Relaxed crystal structures

V11FeB8 (P2/m), relaxed in r2SCAN:
{"group": "P2/m", "cell": {"a": 5.679, "b": 3.006, "c": 11.341, "beta": 90.02}, "sites": [["V", "1a", 0, 0, 0], ["V", "2m", 0.4996, 0, 0.749], ["V", "2n", 0.1779, 0.5, 0.3408], ["V", "2n", 0.1781, 0.5, 0.8382], ["V", "2n", 0.3217, 0.5, 0.0897], ["V", "2n", 0.3209, 0.5, 0.5879], ["Fe", "1c", 0, 0, 0.5], ["B", "2m", 0.1106, 0, 0.6927], ["B", "2m", 0.1115, 0, 0.1961], ["B", "2m", 0.39, 0, 0.4445], ["B", "2m", 0.3888, 0, 0.9443]]}

Fe3B (Cmcm), relaxed in r2SCAN:
{"group": "Cmcm", "cell": {"a": 2.93, "b": 8.168, "c": 6.639}, "sites": [["Fe", "8f", 0, 0.1447, 0.0571], ["Fe", "4c", 0, 0.4473, 0.25], ["B", "4c", 0, 0.7418, 0.25]]}
